Relaxed structures from a DFT study of these cases:
- a 2-atom W cluster on α-cristobalite SiO2(101) with 4.9 NH2 per nm²
- a single W adatom on α-cristobalite SiO2(101) with 4.9 NH2 per nm²
- a 3-atom W cluster on α-cristobalite SiO2(101) with 4.9 NH2 per nm²
- a 4-atom W cluster on α-cristobalite SiO2(101) with 4.9 NH2 per nm²
- a 5-atom W cluster on α-cristobalite SiO2(101) with 4.9 NH2 per nm²
- a 6-atom W cluster on α-cristobalite SiO2(101) with 4.9 NH2 per nm²

They can include metastable forms and reference structures, such as a clean host or a free molecule. Learned potentials proposed many of the starting structures, and made any amorphous part.

A slab (H24N8O56Si32W2), relaxed in r2SCAN+rVV10 with the first 40 atoms held:
122
Lattice="12.8567 0 0 -2.0524 12.6918 0 0 0 27.6" pbc="T T F"
H 7.08 2.814 2
H 3.353 5.987 2
H -0.375 9.16 2
H 8.755 12.333 2
H 1.73 0.184 2.474
H 10.859 3.357 2.474
H 7.132 6.53 2.474
H 3.405 9.703 2.474
O 5.86 1.102 3.332
O 2.133 4.275 3.332
O 11.262 7.448 3.332
O 7.535 10.621 3.332
Si 6.589 2.542 3.355
Si 2.862 5.715 3.355
Si -0.866 8.888 3.355
Si 8.264 12.061 3.355
Si 2.254 0.294 3.843
O 9.267 0.518 3.774
Si 11.383 3.467 3.843
O 5.539 3.691 3.774
Si 7.656 6.64 3.843
O 1.812 6.864 3.774
Si 3.929 9.813 3.843
O 10.941 10.037 3.774
O 0 2.816 3.898
O 9.129 5.989 3.898
O 5.402 9.162 3.898
O 1.675 12.335 3.898
Si 5.232 0.017 4.345
O 2.383 1.84 4.29
Si 1.505 3.19 4.345
O 11.512 5.013 4.29
Si 10.634 6.363 4.345
O 7.785 8.186 4.29
Si 6.907 9.536 4.345
O 4.058 11.359 4.29
O 7.806 2.578 4.414
O 4.078 5.75 4.414
O 0.351 8.923 4.414
O 9.48 12.096 4.414
Si 5.374 4.89 4.85
Si 1.643 8.066 4.843
Si 10.782 11.243 4.84
Si 9.104 1.719 4.855
O 10.407 2.675 4.862
O 6.677 5.848 4.867
O 2.957 9.009 4.868
O -0.772 12.195 4.863
O 5.295 0.653 5.822
O 1.563 3.836 5.819
O 10.665 6.982 5.838
O 6.945 10.113 5.857
O 5.161 4.312 6.343
O 1.361 7.509 6.332
O 10.597 10.666 6.333
O 8.918 1.149 6.353
Si 4.738 0.388 7.31
O 0.185 2.168 7.286
Si 0.983 3.571 7.295
Si 10.121 6.713 7.327
O 1.969 11.629 7.323
O 9.324 5.313 7.357
Si 6.41 9.925 7.366
O 5.637 8.504 7.483
O 3.666 1.542 7.662
O -0.038 4.761 7.671
O 3.487 6.968 7.727
O 9.112 7.908 7.747
O 5.408 11.122 7.728
Si 5.751 4.433 7.842
Si 2.013 7.628 7.799
Si -1.613 10.871 7.8
O 10.994 0.647 7.928
Si 9.516 1.294 7.853
O 7.24 3.828 7.901
O -0.153 10.198 7.881
O -1.505 12.419 8.233
Si 12.505 1.073 8.348
O 9.635 2.852 8.292
O 5.828 5.988 8.315
Si 4.94 7.331 8.333
O 2.176 9.157 8.305
O 5.938 0.448 8.384
O 2.181 3.561 8.376
Si 8.744 4.199 8.385
O 11.329 6.749 8.4
O 7.659 9.963 8.413
Si 1.356 10.562 8.37
Si 3.472 2.677 8.811
Si -0.224 5.883 8.826
Si 8.989 9.127 8.793
O 10.264 10.107 8.833
O 8.547 0.519 8.88
O 4.79 3.623 8.856
O 1.098 6.824 8.865
Si 5.17 12.272 8.871
N -0.158 1.718 9.913
N 1.513 11.207 9.933
N 8.858 4.806 9.983
N 4.737 7.873 9.985
H -0.372 2.702 10.053
H 4.229 8.755 10.051
H 1.339 12.198 10.075
H 8.186 5.529 10.239
N 3.219 1.966 10.331
N -0.483 5.186 10.353
N 8.893 8.458 10.408
N 4.846 11.68 10.409
H 9.382 7.567 10.477
H 2.255 1.881 10.629
H 4.262 7.211 10.593
H 3.884 11.472 10.641
H 12.365 1.179 10.7
H 8.845 4.105 10.713
H 11.419 5.144 10.682
H 1.195 10.676 10.73
W 6.73 8.231 10.954
H 5.499 11.144 10.971
H 3.839 2.175 11.097
H 0.167 5.342 11.106
H 9.264 9.06 11.136
W 6.453 8.708 13.01

A slab (H24N8O56Si32W2), relaxed in r2SCAN+rVV10 with the first 40 atoms held:
122
Lattice="12.8567 0 0 -2.0524 12.6918 0 0 0 27.6" pbc="T T F"
H 7.08 2.814 2
H 3.353 5.987 2
H -0.375 9.16 2
H 8.755 12.333 2
H 1.73 0.184 2.474
H 10.859 3.357 2.474
H 7.132 6.53 2.474
H 3.405 9.703 2.474
O 5.86 1.102 3.332
O 2.133 4.275 3.332
O 11.262 7.448 3.332
O 7.535 10.621 3.332
Si 6.589 2.542 3.355
Si 2.862 5.715 3.355
Si -0.866 8.888 3.355
Si 8.264 12.061 3.355
Si 2.254 0.294 3.843
O 9.267 0.518 3.774
Si 11.383 3.467 3.843
O 5.539 3.691 3.774
Si 7.656 6.64 3.843
O 1.812 6.864 3.774
Si 3.929 9.813 3.843
O 10.941 10.037 3.774
O 0 2.816 3.898
O 9.129 5.989 3.898
O 5.402 9.162 3.898
O 1.675 12.335 3.898
Si 5.232 0.017 4.345
O 2.383 1.84 4.29
Si 1.505 3.19 4.345
O 11.512 5.013 4.29
Si 10.634 6.363 4.345
O 7.785 8.186 4.29
Si 6.907 9.536 4.345
O 4.058 11.359 4.29
O 7.806 2.578 4.414
O 4.078 5.75 4.414
O 0.351 8.923 4.414
O 9.48 12.096 4.414
Si 9.108 1.725 4.84
Si 5.375 4.891 4.846
Si 1.647 8.059 4.846
Si 10.775 11.24 4.846
O 10.409 2.679 4.863
O 6.677 5.848 4.864
O 2.95 9.019 4.867
O -0.771 12.186 4.867
O 1.566 3.853 5.812
O 10.688 7.024 5.816
O 6.903 10.144 5.848
O 5.268 0.591 5.856
O 8.938 1.157 6.337
O 5.181 4.289 6.331
O 1.452 7.414 6.312
O 10.527 10.688 6.342
O 0.296 2.167 7.327
Si 1.013 3.614 7.303
O 9.276 5.41 7.291
Si 10.111 6.791 7.298
Si 4.736 0.469 7.374
Si 6.4 9.998 7.375
O 5.623 8.587 7.529
O 1.912 11.76 7.585
O 3.738 1.701 7.655
O -0.054 4.768 7.667
O 9.121 8 7.694
Si 9.592 1.399 7.795
Si 5.81 4.484 7.807
Si 2.033 7.63 7.805
O -0.213 10.183 7.802
Si -1.682 10.847 7.812
O 5.45 11.25 7.753
O 11.047 0.719 7.897
O 7.277 3.816 7.895
O 3.519 7.001 7.922
O 5.96 6.063 8.147
O 2.146 9.206 8.103
O 9.724 2.963 8.179
Si 8.78 4.27 8.321
O -1.526 12.385 8.283
O 5.971 0.561 8.423
Si 12.559 1.087 8.37
O 2.222 3.685 8.37
O 11.305 6.769 8.383
Si 5.019 7.36 8.38
O 7.654 10.055 8.395
Si 1.266 10.518 8.372
Si 3.519 2.818 8.82
Si -0.241 5.91 8.811
O 1.063 6.872 8.846
Si 8.915 9.139 8.824
Si 5.247 12.437 8.843
O 8.606 0.698 8.858
O 4.831 3.777 8.884
O 10.248 10.066 8.885
N -0.118 1.727 9.937
N 8.935 4.889 9.906
H -0.289 2.718 10.083
H 8.553 5.815 10.067
N 5.012 7.713 10.094
N 1.087 10.881 10.079
N 3.265 2.1 10.331
N -0.467 5.207 10.343
N 8.54 8.428 10.333
H 1.258 11.869 10.29
H 0.15 10.668 10.419
H 5.905 7.507 10.539
N 5.17 11.963 10.516
H 2.307 1.948 10.619
H 11.425 5.098 10.633
H 4.282 7.228 10.614
H 12.419 1.194 10.731
H 8.682 4.283 10.674
W 4.521 9.833 10.66
H 9.31 8.075 10.886
H 7.92 8.965 10.931
H 4.337 12.252 11.034
H 3.876 2.28 11.11
H 0.11 5.53 11.105
H 6.002 12.195 11.053
W 2.605 10.001 11.542

A slab (H24N8O56Si32W2), relaxed in r2SCAN+rVV10 with the first 40 atoms held:
122
Lattice="12.8567 0 0 -2.0524 12.6918 0 0 0 27.6" pbc="T T F"
H 7.08 2.814 2
H 3.353 5.987 2
H -0.375 9.16 2
H 8.755 12.333 2
H 1.73 0.184 2.474
H 10.859 3.357 2.474
H 7.132 6.53 2.474
H 3.405 9.703 2.474
O 5.86 1.102 3.332
O 2.133 4.275 3.332
O 11.262 7.448 3.332
O 7.535 10.621 3.332
Si 6.589 2.542 3.355
Si 2.862 5.715 3.355
Si -0.866 8.888 3.355
Si 8.264 12.061 3.355
Si 2.254 0.294 3.843
O 9.267 0.518 3.774
Si 11.383 3.467 3.843
O 5.539 3.691 3.774
Si 7.656 6.64 3.843
O 1.812 6.864 3.774
Si 3.929 9.813 3.843
O 10.941 10.037 3.774
O 0 2.816 3.898
O 9.129 5.989 3.898
O 5.402 9.162 3.898
O 1.675 12.335 3.898
Si 5.232 0.017 4.345
O 2.383 1.84 4.29
Si 1.505 3.19 4.345
O 11.512 5.013 4.29
Si 10.634 6.363 4.345
O 7.785 8.186 4.29
Si 6.907 9.536 4.345
O 4.058 11.359 4.29
O 7.806 2.578 4.414
O 4.078 5.75 4.414
O 0.351 8.923 4.414
O 9.48 12.096 4.414
Si 9.099 1.723 4.837
Si 5.379 4.894 4.849
Si 1.649 8.066 4.845
O 10.409 2.668 4.869
O 6.68 5.851 4.864
O 2.954 9.018 4.864
Si 10.78 11.235 4.851
O -0.776 12.195 4.866
O 5.283 0.662 5.828
O 10.701 7.019 5.816
O 6.955 10.179 5.826
O 1.473 3.767 5.85
O 8.832 1.147 6.319
O 5.213 4.322 6.35
O 1.448 7.481 6.336
O 10.621 10.625 6.342
Si 4.752 0.376 7.323
O 9.447 5.294 7.304
Si 10.159 6.742 7.305
O 5.671 8.459 7.314
Si 6.424 9.886 7.317
O 1.998 11.615 7.311
Si 1.02 3.556 7.391
O 0.272 2.128 7.537
O 10.982 0.622 7.71
O 9.096 7.888 7.701
Si 9.511 1.283 7.771
O 3.702 1.521 7.757
Si 5.868 4.474 7.823
O 0.01 4.769 7.762
O 3.577 6.966 7.83
Si 2.115 7.647 7.799
Si -1.63 10.779 7.835
O 5.38 11.034 7.76
O 7.349 3.848 7.873
O -0.143 10.166 7.96
O 2.275 9.199 8.217
O 9.682 2.812 8.267
O 2.366 3.678 8.274
O 5.962 6.018 8.299
Si 5.067 7.363 8.34
O -1.532 12.337 8.252
O 5.978 0.44 8.384
Si 12.424 0.942 8.379
Si 8.861 4.208 8.353
O 11.382 6.817 8.364
O 7.642 9.928 8.375
Si 1.379 10.548 8.363
O 8.585 0.487 8.835
Si 3.581 2.767 8.789
Si -0.17 5.976 8.821
Si 8.932 9.05 8.824
Si 5.205 12.241 8.818
O 4.93 3.655 8.854
O 1.147 6.908 8.865
O 10.258 9.982 8.86
N 9.059 4.847 9.913
N 5.151 8.006 9.925
N 1.446 11.228 9.924
N 12.061 1.187 10.072
H 8.751 5.79 10.118
H 4.614 8.853 10.074
H 11.108 0.945 10.335
H 3.17 1.154 10.426
N 3.385 2.158 10.416
N 8.672 8.377 10.364
H 2.362 11.251 10.358
N 4.877 11.571 10.361
N -0.447 5.43 10.455
H 0.746 10.965 10.603
H 12.716 0.762 10.733
W -0.121 3.217 10.722
H 9.001 4.251 10.725
H 4.943 7.358 10.674
H 7.707 8.269 10.65
H 5.581 10.932 10.71
H 11.452 5.593 10.761
H 4.241 2.285 10.951
H 9.257 8.653 11.137
H 4.659 12.229 11.098
H 0.202 5.787 11.15
W 1.664 2.797 11.776

A slab (H24N8O56Si32W2), relaxed in r2SCAN+rVV10 with the first 40 atoms held:
122
Lattice="12.8567 0 0 -2.0524 12.6918 0 0 0 27.6" pbc="T T F"
H 7.08 2.814 2
H 3.353 5.987 2
H -0.375 9.16 2
H 8.755 12.333 2
H 1.73 0.184 2.474
H 10.859 3.357 2.474
H 7.132 6.53 2.474
H 3.405 9.703 2.474
O 5.86 1.102 3.332
O 2.133 4.275 3.332
O 11.262 7.448 3.332
O 7.535 10.621 3.332
Si 6.589 2.542 3.355
Si 2.862 5.715 3.355
Si -0.866 8.888 3.355
Si 8.264 12.061 3.355
Si 2.254 0.294 3.843
O 9.267 0.518 3.774
Si 11.383 3.467 3.843
O 5.539 3.691 3.774
Si 7.656 6.64 3.843
O 1.812 6.864 3.774
Si 3.929 9.813 3.843
O 10.941 10.037 3.774
O 0 2.816 3.898
O 9.129 5.989 3.898
O 5.402 9.162 3.898
O 1.675 12.335 3.898
Si 5.232 0.017 4.345
O 2.383 1.84 4.29
Si 1.505 3.19 4.345
O 11.512 5.013 4.29
Si 10.634 6.363 4.345
O 7.785 8.186 4.29
Si 6.907 9.536 4.345
O 4.058 11.359 4.29
O 7.806 2.578 4.414
O 4.078 5.75 4.414
O 0.351 8.923 4.414
O 9.48 12.096 4.414
Si 9.105 1.722 4.849
Si 5.374 4.887 4.841
O 10.409 2.675 4.865
O 6.675 5.847 4.866
Si 1.65 8.066 4.853
O 2.956 9.02 4.865
Si 10.78 11.239 4.852
O -0.773 12.194 4.864
O 5.256 0.69 5.804
O 1.547 3.839 5.818
O 10.683 7.004 5.822
O 6.885 10.139 5.852
O 5.164 4.24 6.305
O 8.919 1.161 6.354
O 1.478 7.501 6.359
O 10.588 10.679 6.352
Si 4.661 0.475 7.28
Si 0.959 3.631 7.302
O 9.257 5.396 7.313
Si 10.074 6.793 7.296
O 1.874 11.73 7.329
O 0.188 2.212 7.351
Si 6.366 9.968 7.371
O 5.589 8.553 7.511
O 3.626 1.656 7.641
O -0.06 4.835 7.636
O 9.092 8.02 7.64
O 5.357 11.181 7.748
Si 9.521 1.374 7.843
Si 5.779 4.433 7.783
O 7.249 3.787 7.904
Si 2.018 7.694 7.872
Si -1.677 10.865 7.85
O 10.978 0.704 7.968
O 3.488 7.032 8.043
O -0.196 10.235 7.951
O 5.923 6.016 8.083
O 5.901 0.565 8.314
O 9.655 2.933 8.251
O 2.158 9.248 8.283
O -1.562 12.422 8.273
Si 12.498 1.102 8.395
O 2.168 3.679 8.374
Si 8.741 4.268 8.351
O 11.259 6.79 8.394
Si 5.033 7.325 8.385
O 7.604 10.024 8.402
Si 1.318 10.631 8.384
Si 3.457 2.79 8.798
O 4.786 3.727 8.85
Si -0.278 5.942 8.806
Si 8.893 9.126 8.818
Si 5.137 12.408 8.782
O 8.508 0.639 8.877
O 1.014 6.923 8.879
O 10.205 10.08 8.871
N 8.878 4.917 9.92
N 1.551 11.286 9.939
N -0.148 1.734 9.963
H -0.351 2.719 10.11
H 8.598 5.883 10.06
N 5.199 7.613 10.107
H 1.226 12.231 10.121
N 3.217 2.066 10.317
N -0.517 5.197 10.317
N 8.571 8.352 10.299
N 4.758 11.866 10.398
H 6.102 7.293 10.456
H 2.246 1.94 10.585
H 11.374 5.095 10.606
H 3.749 11.94 10.558
H 12.384 1.19 10.75
H 8.599 4.355 10.711
H 4.493 7.124 10.652
H 1.415 10.698 10.749
H 9.37 8.092 10.863
H 7.871 8.804 10.909
W 5.194 9.724 10.889
H 3.777 2.363 11.101
H 0.075 5.446 11.093
H 5.247 12.355 11.141
W 5.975 9.66 12.874

A slab (H24N8O56Si32W2), relaxed in r2SCAN+rVV10 with the first 40 atoms held:
122
Lattice="12.8567 0 0 -2.0524 12.6918 0 0 0 27.6" pbc="T T F"
H 7.08 2.814 2
H 3.353 5.987 2
H -0.375 9.16 2
H 8.755 12.333 2
H 1.73 0.184 2.474
H 10.859 3.357 2.474
H 7.132 6.53 2.474
H 3.405 9.703 2.474
O 5.86 1.102 3.332
O 2.133 4.275 3.332
O 11.262 7.448 3.332
O 7.535 10.621 3.332
Si 6.589 2.542 3.355
Si 2.862 5.715 3.355
Si -0.866 8.888 3.355
Si 8.264 12.061 3.355
Si 2.254 0.294 3.843
O 9.267 0.518 3.774
Si 11.383 3.467 3.843
O 5.539 3.691 3.774
Si 7.656 6.64 3.843
O 1.812 6.864 3.774
Si 3.929 9.813 3.843
O 10.941 10.037 3.774
O 0 2.816 3.898
O 9.129 5.989 3.898
O 5.402 9.162 3.898
O 1.675 12.335 3.898
Si 5.232 0.017 4.345
O 2.383 1.84 4.29
Si 1.505 3.19 4.345
O 11.512 5.013 4.29
Si 10.634 6.363 4.345
O 7.785 8.186 4.29
Si 6.907 9.536 4.345
O 4.058 11.359 4.29
O 7.806 2.578 4.414
O 4.078 5.75 4.414
O 0.351 8.923 4.414
O 9.48 12.096 4.414
Si 9.1 1.713 4.84
Si 10.78 11.241 4.847
O 10.402 2.674 4.867
Si 5.378 4.892 4.854
O 6.683 5.846 4.865
Si 1.651 8.066 4.853
O 2.953 9.022 4.864
O -0.774 12.196 4.865
O 5.275 0.666 5.818
O 1.54 3.833 5.826
O 10.614 6.976 5.847
O 6.934 10.201 5.81
O 8.886 1.059 6.299
O 10.602 10.672 6.349
O 5.213 4.316 6.354
O 1.458 7.499 6.351
Si 4.698 0.447 7.304
O 0.143 2.199 7.31
Si 0.955 3.598 7.307
O 5.582 8.541 7.302
Si 6.327 9.97 7.282
O 1.877 11.716 7.345
Si 10.096 6.792 7.364
O 9.347 5.364 7.491
O 3.671 1.641 7.651
O -0.048 4.799 7.697
O 5.301 11.156 7.653
Si 9.514 1.243 7.772
Si 2.068 7.676 7.844
O 9.076 7.987 7.758
Si -1.646 10.874 7.835
O 10.984 0.59 7.877
Si 5.766 4.51 7.865
O 3.542 7.038 7.933
O 7.237 3.841 8.022
O -0.189 10.207 7.965
O 9.67 2.825 8.074
Si 12.471 1.068 8.337
O 5.916 6.068 8.255
O 2.179 9.232 8.274
O 7.563 10.051 8.329
O -1.517 12.431 8.256
O 5.909 0.497 8.372
O 2.144 3.6 8.398
Si 8.779 4.137 8.364
O 11.344 6.87 8.384
Si 5.056 7.439 8.381
Si 1.333 10.606 8.39
O 8.529 0.54 8.846
Si 3.471 2.762 8.812
Si -0.239 5.963 8.81
Si 8.864 9.222 8.784
Si 5.143 12.298 8.803
O 4.761 3.74 8.868
O 1.085 6.893 8.865
O 10.192 10.135 8.86
N -0.268 1.711 9.914
N 5.273 8.057 9.932
N 1.546 11.24 9.955
H 12.235 2.651 10.059
N 8.972 4.463 10.071
H 1.354 12.225 10.113
H 4.976 8.985 10.203
N 3.247 2.031 10.333
H 9.95 4.343 10.346
N -0.62 5.256 10.325
N 4.918 11.593 10.333
N 8.537 8.713 10.425
H 2.286 1.926 10.633
H 3.952 11.429 10.593
H 12.328 1.124 10.694
H 8.413 3.858 10.667
H 5.559 7.479 10.717
H 7.612 9.007 10.729
W 8.423 6.497 10.833
H 1.262 10.691 10.753
H 0.158 4.89 10.861
H 11.661 5.829 10.936
H 3.84 2.314 11.098
H 9.209 9.055 11.105
H 5.451 11.936 11.116
W 7.56 6.225 12.762

A slab (H24N8O56Si32W2), relaxed in r2SCAN+rVV10 with the first 40 atoms held:
122
Lattice="12.8567 0 0 -2.0524 12.6918 0 0 0 27.6" pbc="T T F"
H 7.08 2.814 2
H 3.353 5.987 2
H -0.375 9.16 2
H 8.755 12.333 2
H 1.73 0.184 2.474
H 10.859 3.357 2.474
H 7.132 6.53 2.474
H 3.405 9.703 2.474
O 5.86 1.102 3.332
O 2.133 4.275 3.332
O 11.262 7.448 3.332
O 7.535 10.621 3.332
Si 6.589 2.542 3.355
Si 2.862 5.715 3.355
Si -0.866 8.888 3.355
Si 8.264 12.061 3.355
Si 2.254 0.294 3.843
O 9.267 0.518 3.774
Si 11.383 3.467 3.843
O 5.539 3.691 3.774
Si 7.656 6.64 3.843
O 1.812 6.864 3.774
Si 3.929 9.813 3.843
O 10.941 10.037 3.774
O 0 2.816 3.898
O 9.129 5.989 3.898
O 5.402 9.162 3.898
O 1.675 12.335 3.898
Si 5.232 0.017 4.345
O 2.383 1.84 4.29
Si 1.505 3.19 4.345
O 11.512 5.013 4.29
Si 10.634 6.363 4.345
O 7.785 8.186 4.29
Si 6.907 9.536 4.345
O 4.058 11.359 4.29
O 7.806 2.578 4.414
O 4.078 5.75 4.414
O 0.351 8.923 4.414
O 9.48 12.096 4.414
Si 9.107 1.723 4.845
Si 5.373 4.892 4.845
Si 1.649 8.058 4.843
O 10.408 2.677 4.865
O 6.678 5.847 4.866
O 2.953 9.016 4.86
Si 10.782 11.24 4.852
O -0.774 12.196 4.863
O 5.257 0.644 5.832
O 1.528 3.844 5.819
O 10.66 6.999 5.831
O 6.925 10.153 5.846
O 8.925 1.155 6.346
O 5.154 4.307 6.333
O 1.466 7.383 6.292
O 10.6 10.674 6.352
Si 4.633 0.48 7.31
Si 0.953 3.645 7.31
O 9.246 5.373 7.318
Si 10.066 6.767 7.309
Si 6.356 9.959 7.338
O 0.179 2.224 7.354
O 5.587 8.54 7.424
O 1.745 11.803 7.394
O 3.666 1.727 7.626
O -0.077 4.833 7.676
O 9.057 7.976 7.686
O 5.338 11.157 7.713
Si 9.514 1.356 7.839
Si 5.764 4.478 7.816
Si 2.037 7.674 7.779
O 7.224 3.799 7.895
O 3.5 6.984 7.944
O 2.202 9.282 7.886
Si -1.684 10.872 7.857
O 10.976 0.7 7.983
O -0.23 10.204 8.021
O 5.936 6.048 8.2
O 9.632 2.912 8.265
Si 8.719 4.245 8.35
O -1.563 12.429 8.268
O 5.858 0.5 8.381
Si 12.499 1.11 8.396
O 2.165 3.699 8.375
O 11.235 6.777 8.419
Si 5.008 7.361 8.357
O 7.547 10.003 8.434
Si 1.315 10.574 8.373
O 8.491 0.603 8.846
Si 3.461 2.824 8.807
Si -0.261 5.979 8.819
O 0.998 6.996 8.805
Si 8.867 9.13 8.802
Si 5.122 12.36 8.779
O 4.773 3.782 8.884
O 10.139 10.123 8.855
N 8.835 4.871 9.936
N -0.138 1.737 9.962
N 5.078 7.924 10.018
N 1.714 10.82 10.002
H -0.271 2.729 10.128
H 8.312 5.72 10.116
N 3.264 2.073 10.318
H 6.04 8.108 10.309
N 8.564 8.377 10.316
W 3.531 9.587 10.252
H 1.63 11.773 10.35
N -0.39 5.319 10.379
N 4.827 11.693 10.354
H 2.315 1.794 10.538
H 9.294 7.734 10.605
H 8.686 4.222 10.696
H 11.533 5.2 10.747
H 4.678 7.263 10.682
H 12.439 1.198 10.767
H 5.653 11.504 10.909
H 4.193 12.244 10.922
H 3.697 2.505 11.12
H 0.24 5.681 11.084
H 8.395 9.007 11.091
W 1.79 9.021 11.409
H 1.854 7.46 12.272

A slab (H24N8O56Si32W2), relaxed in PBEsol with the first 40 atoms held:
122
Lattice="12.8567 0 0 -2.0524 12.6918 0 0 0 27.6" pbc="T T F"
H 7.08 2.814 2
H 3.353 5.987 2
H -0.375 9.16 2
H 8.755 12.333 2
H 1.73 0.184 2.474
H 10.859 3.357 2.474
H 7.132 6.53 2.474
H 3.405 9.703 2.474
O 5.86 1.102 3.332
O 2.133 4.275 3.332
O 11.262 7.448 3.332
O 7.535 10.621 3.332
Si 6.589 2.542 3.355
Si 2.862 5.715 3.355
Si -0.866 8.888 3.355
Si 8.264 12.061 3.355
Si 2.254 0.294 3.843
O 9.267 0.518 3.774
Si 11.383 3.467 3.843
O 5.539 3.691 3.774
Si 7.656 6.64 3.843
O 1.812 6.864 3.774
Si 3.929 9.813 3.843
O 10.941 10.037 3.774
O 0 2.816 3.898
O 9.129 5.989 3.898
O 5.402 9.162 3.898
O 1.675 12.335 3.898
Si 5.232 0.017 4.345
O 2.383 1.84 4.29
Si 1.505 3.19 4.345
O 11.512 5.013 4.29
Si 10.634 6.363 4.345
O 7.785 8.186 4.29
Si 6.907 9.536 4.345
O 4.058 11.359 4.29
O 7.806 2.578 4.414
O 4.078 5.75 4.414
O 0.351 8.923 4.414
O 9.48 12.096 4.414
Si 9.112 1.725 4.853
O 10.416 2.681 4.88
Si 5.378 4.89 4.862
O 6.683 5.851 4.881
Si 1.648 8.058 4.858
O 2.957 9.018 4.884
Si 10.779 11.239 4.86
O -0.764 12.188 4.883
O 1.573 3.851 5.819
O 10.683 7.022 5.826
O 5.268 0.577 5.871
O 6.894 10.13 5.864
O 1.43 7.419 6.333
O 8.942 1.167 6.362
O 5.19 4.302 6.364
O 10.538 10.701 6.373
O 0.286 2.162 7.341
Si 1.007 3.612 7.311
O 9.252 5.417 7.321
Si 10.099 6.797 7.314
Si 4.733 0.465 7.397
Si 6.378 9.993 7.396
O 5.584 8.584 7.555
O 1.899 11.758 7.625
O 3.731 1.707 7.657
O -0.068 4.776 7.651
O 9.111 8.016 7.704
Si 9.58 1.413 7.836
Si 2.007 7.624 7.836
O 5.433 11.262 7.758
Si 5.793 4.494 7.862
O -0.222 10.182 7.885
Si -1.69 10.863 7.861
O 11.037 0.727 7.968
O 7.263 3.823 7.985
O 3.49 6.975 7.951
O 9.72 2.98 8.236
O 5.943 6.074 8.228
O 2.146 9.2 8.154
Si 12.555 1.11 8.427
O 2.209 3.696 8.394
Si 8.773 4.292 8.386
O 11.293 6.779 8.408
Si 4.98 7.368 8.433
O 7.626 10.048 8.432
Si 1.269 10.52 8.439
O -1.528 12.4 8.353
O 5.958 0.567 8.466
Si 3.498 2.805 8.847
Si -0.262 5.89 8.826
O 8.589 0.709 8.899
O 4.809 3.775 8.938
O 1.041 6.864 8.896
Si 8.9 9.139 8.86
O 10.229 10.08 8.935
Si 5.235 12.427 8.885
N -0.088 1.785 9.984
N 8.973 4.931 9.967
H -0.267 2.793 10.102
H 8.641 5.893 10.108
N 4.936 7.728 10.155
N 1.131 10.875 10.16
N 3.199 2.052 10.34
N -0.528 5.128 10.335
N 8.534 8.426 10.378
H 1.288 11.88 10.365
H 0.194 10.641 10.516
H 2.208 1.923 10.572
H 11.331 5.043 10.566
H 5.8 7.444 10.641
N 5.205 11.956 10.562
H 8.669 4.348 10.747
H 4.139 7.308 10.654
W 4.56 9.849 10.674
H 12.415 1.268 10.788
H 7.801 8.914 10.906
H 9.316 8.219 11.001
H 0.007 5.464 11.134
H 4.331 12.134 11.108
H 6.038 12.23 11.095
H 3.775 2.241 11.155
W 2.689 10.082 11.58

A slab (H24N8O56Si32W2), relaxed in rev-vdW-DF2 with the first 40 atoms held:
122
Lattice="12.8567 0 0 -2.0524 12.6918 0 0 0 27.6" pbc="T T F"
H 7.08 2.814 2
H 3.353 5.987 2
H -0.375 9.16 2
H 8.755 12.333 2
H 1.73 0.184 2.474
H 10.859 3.357 2.474
H 7.132 6.53 2.474
H 3.405 9.703 2.474
O 5.86 1.102 3.332
O 2.133 4.275 3.332
O 11.262 7.448 3.332
O 7.535 10.621 3.332
Si 6.589 2.542 3.355
Si 2.862 5.715 3.355
Si -0.866 8.888 3.355
Si 8.264 12.061 3.355
Si 2.254 0.294 3.843
O 9.267 0.518 3.774
Si 11.383 3.467 3.843
O 5.539 3.691 3.774
Si 7.656 6.64 3.843
O 1.812 6.864 3.774
Si 3.929 9.813 3.843
O 10.941 10.037 3.774
O 0 2.816 3.898
O 9.129 5.989 3.898
O 5.402 9.162 3.898
O 1.675 12.335 3.898
Si 5.232 0.017 4.345
O 2.383 1.84 4.29
Si 1.505 3.19 4.345
O 11.512 5.013 4.29
Si 10.634 6.363 4.345
O 7.785 8.186 4.29
Si 6.907 9.536 4.345
O 4.058 11.359 4.29
O 7.806 2.578 4.414
O 4.078 5.75 4.414
O 0.351 8.923 4.414
O 9.48 12.096 4.414
Si 9.11 1.721 4.858
O 10.418 2.68 4.889
Si 5.376 4.887 4.867
O 6.685 5.85 4.89
Si 1.647 8.055 4.863
O 2.958 9.019 4.894
Si 10.776 11.236 4.864
O -0.763 12.187 4.894
O 1.569 3.862 5.821
O 10.687 7.033 5.827
O 5.27 0.594 5.87
O 6.904 10.146 5.862
O 1.428 7.402 6.333
O 8.932 1.146 6.363
O 5.181 4.28 6.362
O 10.518 10.676 6.367
O 0.305 2.157 7.349
Si 1.011 3.62 7.321
O 9.285 5.402 7.322
Si 10.11 6.801 7.321
Si 4.735 0.471 7.398
Si 6.396 9.998 7.398
O 5.622 8.575 7.559
O 1.917 11.75 7.619
O 3.718 1.701 7.678
O -0.077 4.772 7.682
O 9.099 8.005 7.72
Si 9.606 1.382 7.826
Si 5.825 4.468 7.847
Si 2.041 7.608 7.826
O -0.196 10.138 7.806
Si -1.665 10.829 7.838
O 5.423 11.248 7.773
O 11.063 0.678 7.917
O 7.294 3.781 7.933
O 3.528 6.949 7.913
O 2.192 9.189 8.137
O 9.763 2.953 8.222
O 5.996 6.053 8.203
O -1.48 12.373 8.317
Si 12.576 1.071 8.405
O 2.219 3.712 8.403
Si 8.799 4.259 8.368
O 11.308 6.801 8.418
Si 5.018 7.339 8.414
O 7.649 10.072 8.436
Si 1.279 10.493 8.406
O 5.968 0.582 8.466
Si -0.248 5.909 8.848
O 8.618 0.688 8.906
Si 3.508 2.818 8.862
O 4.841 3.766 8.939
O 1.078 6.861 8.899
Si 8.912 9.143 8.873
O 10.267 10.058 8.936
Si 5.242 12.433 8.886
N -0.111 1.712 9.984
N 8.957 4.88 9.963
H -0.306 2.708 10.134
H 8.596 5.825 10.128
N 4.943 7.68 10.145
N 1.08 10.826 10.13
N 3.234 2.09 10.375
N -0.49 5.185 10.381
N 8.543 8.444 10.4
H 1.162 11.832 10.352
H 0.154 10.524 10.465
H 2.262 1.939 10.649
H 4.154 7.218 10.615
H 5.803 7.404 10.639
N 5.178 11.954 10.571
H 8.687 4.27 10.734
H 11.387 5.084 10.656
W 4.533 9.82 10.721
H 12.415 1.163 10.775
H 7.832 8.941 10.946
H 9.327 8.204 11.007
H 4.343 12.247 11.102
H 6.027 12.204 11.094
H 3.842 2.273 11.167
H 0.081 5.516 11.156
W 2.642 10.025 11.612
